Relaxed structures: SrCaAg4Ge2S8

In SrCaAg4Ge2S8, every Sr atom was replaced by Ba or Pb. Each began in the structure of SrCaAg4Ge2S8, and the atoms and the lattice relaxed within its symmetry.

SrCaAg4Ge2S8 (P222), relaxed in PBEsol (GPAW):
{"group": "P222", "cell": {"a": 6.754, "b": 6.827, "c": 7.418}, "sites": [["Ag", "2q", 0, 0, 0.3003], ["Ag", "2t", 0.5, 0.5, 0.199], ["Ca", "1b", 0.5, 0, 0], ["Ge", "1c", 0, 0.5, 0], ["Ge", "1f", 0.5, 0, 0.5], ["S", "4u", 0.1933, 0.3066, 0.8327], ["S", "4u", 0.3115, 0.1867, 0.3227], ["Sr", "1g", 0, 0.5, 0.5]]}

SrCaAg4Ge2S8 (P222), relaxed in vdW-DF2 (VASP) (doubtful: it relaxed to a cell whose proportions differ from the given one's by over 8%):
{"group": "P222", "cell": {"a": 6.984, "b": 7.437, "c": 7.712}, "sites": [["Ag", "2m", 0, 0.2911, 0], ["Ag", "2p", 0.5, 0.2074, 0.5], ["Ca", "1b", 0.5, 0, 0], ["Ge", "1d", 0, 0, 0.5], ["Ge", "1e", 0.5, 0.5, 0], ["S", "4u", 0.191, 0.177, 0.3273], ["S", "4u", 0.3143, 0.3116, 0.8336], ["Sr", "1g", 0, 0.5, 0.5]]}

BaCaAg4Ge2S8 (P222), relaxed in PBEsol (GPAW):
{"group": "P222", "cell": {"a": 6.722, "b": 6.819, "c": 7.635}, "sites": [["Ag", "2q", 0, 0, 0.3015], ["Ag", "2t", 0.5, 0.5, 0.1951], ["Ba", "1g", 0, 0.5, 0.5], ["Ca", "1b", 0.5, 0, 0], ["Ge", "1c", 0, 0.5, 0], ["Ge", "1f", 0.5, 0, 0.5], ["S", "4u", 0.1965, 0.3018, 0.8431], ["S", "4u", 0.3133, 0.1843, 0.3229]]}

BaCaAg4Ge2S8 (P222), relaxed in r2SCAN (VASP):
{"group": "P222", "cell": {"a": 6.786, "b": 6.955, "c": 7.685}, "sites": [["Ag", "2q", 0, 0, 0.2991], ["Ag", "2t", 0.5, 0.5, 0.1964], ["Ba", "1g", 0, 0.5, 0.5], ["Ca", "1b", 0.5, 0, 0], ["Ge", "1c", 0, 0.5, 0], ["Ge", "1f", 0.5, 0, 0.5], ["S", "4u", 0.194, 0.3072, 0.8448], ["S", "4u", 0.3154, 0.1801, 0.3258]]}

BaCaAg4Ge2S8 (P222), relaxed in vdW-DF2 (VASP):
{"group": "P222", "cell": {"a": 6.996, "b": 7.443, "c": 7.768}, "sites": [["Ag", "2q", 0, 0, 0.2967], ["Ag", "2t", 0.5, 0.5, 0.2004], ["Ba", "1g", 0, 0.5, 0.5], ["Ca", "1b", 0.5, 0, 0], ["Ge", "1c", 0, 0.5, 0], ["Ge", "1f", 0.5, 0, 0.5], ["S", "4u", 0.194, 0.3155, 0.8392], ["S", "4u", 0.3163, 0.1713, 0.3179]]}

CaPbAg4Ge2S8 (P222), unstable to distortion according to a learned potential, relaxed in PBEsol (GPAW):
{"group": "P222", "cell": {"a": 6.771, "b": 6.852, "c": 7.341}, "sites": [["Ag", "2q", 0, 0, 0.3], ["Ag", "2t", 0.5, 0.5, 0.1991], ["Ca", "1b", 0.5, 0, 0], ["Ge", "1c", 0, 0.5, 0], ["Ge", "1f", 0.5, 0, 0.5], ["Pb", "1g", 0, 0.5, 0.5], ["S", "4u", 0.1926, 0.3091, 0.829], ["S", "4u", 0.3113, 0.1865, 0.3213]]}

CaPbAg4Ge2S8 (P222), unstable to distortion according to a learned potential, relaxed in r2SCAN (VASP):
{"group": "P222", "cell": {"a": 6.828, "b": 7.066, "c": 7.353}, "sites": [["Ag", "2q", 0, 0, 0.2973], ["Ag", "2t", 0.5, 0.5, 0.2028], ["Ca", "1b", 0.5, 0, 0], ["Ge", "1c", 0, 0.5, 0], ["Ge", "1f", 0.5, 0, 0.5], ["Pb", "1g", 0, 0.5, 0.5], ["S", "4u", 0.1899, 0.3162, 0.8296], ["S", "4u", 0.3142, 0.179, 0.3214]]}

CaPbAg4Ge2S8 (P222), unstable to distortion according to a learned potential, relaxed in vdW-DF2 (VASP) (doubtful: it relaxed to a cell whose proportions differ from the given one's by over 8%):
{"group": "P222", "cell": {"a": 6.95, "b": 7.364, "c": 7.961}, "sites": [["Ag", "2m", 0, 0.2897, 0], ["Ag", "2p", 0.5, 0.2089, 0.5], ["Ca", "1b", 0.5, 0, 0], ["Ge", "1d", 0, 0, 0.5], ["Ge", "1e", 0.5, 0.5, 0], ["Pb", "1g", 0, 0.5, 0.5], ["S", "4u", 0.192, 0.1793, 0.3324], ["S", "4u", 0.3138, 0.3077, 0.8394]]}
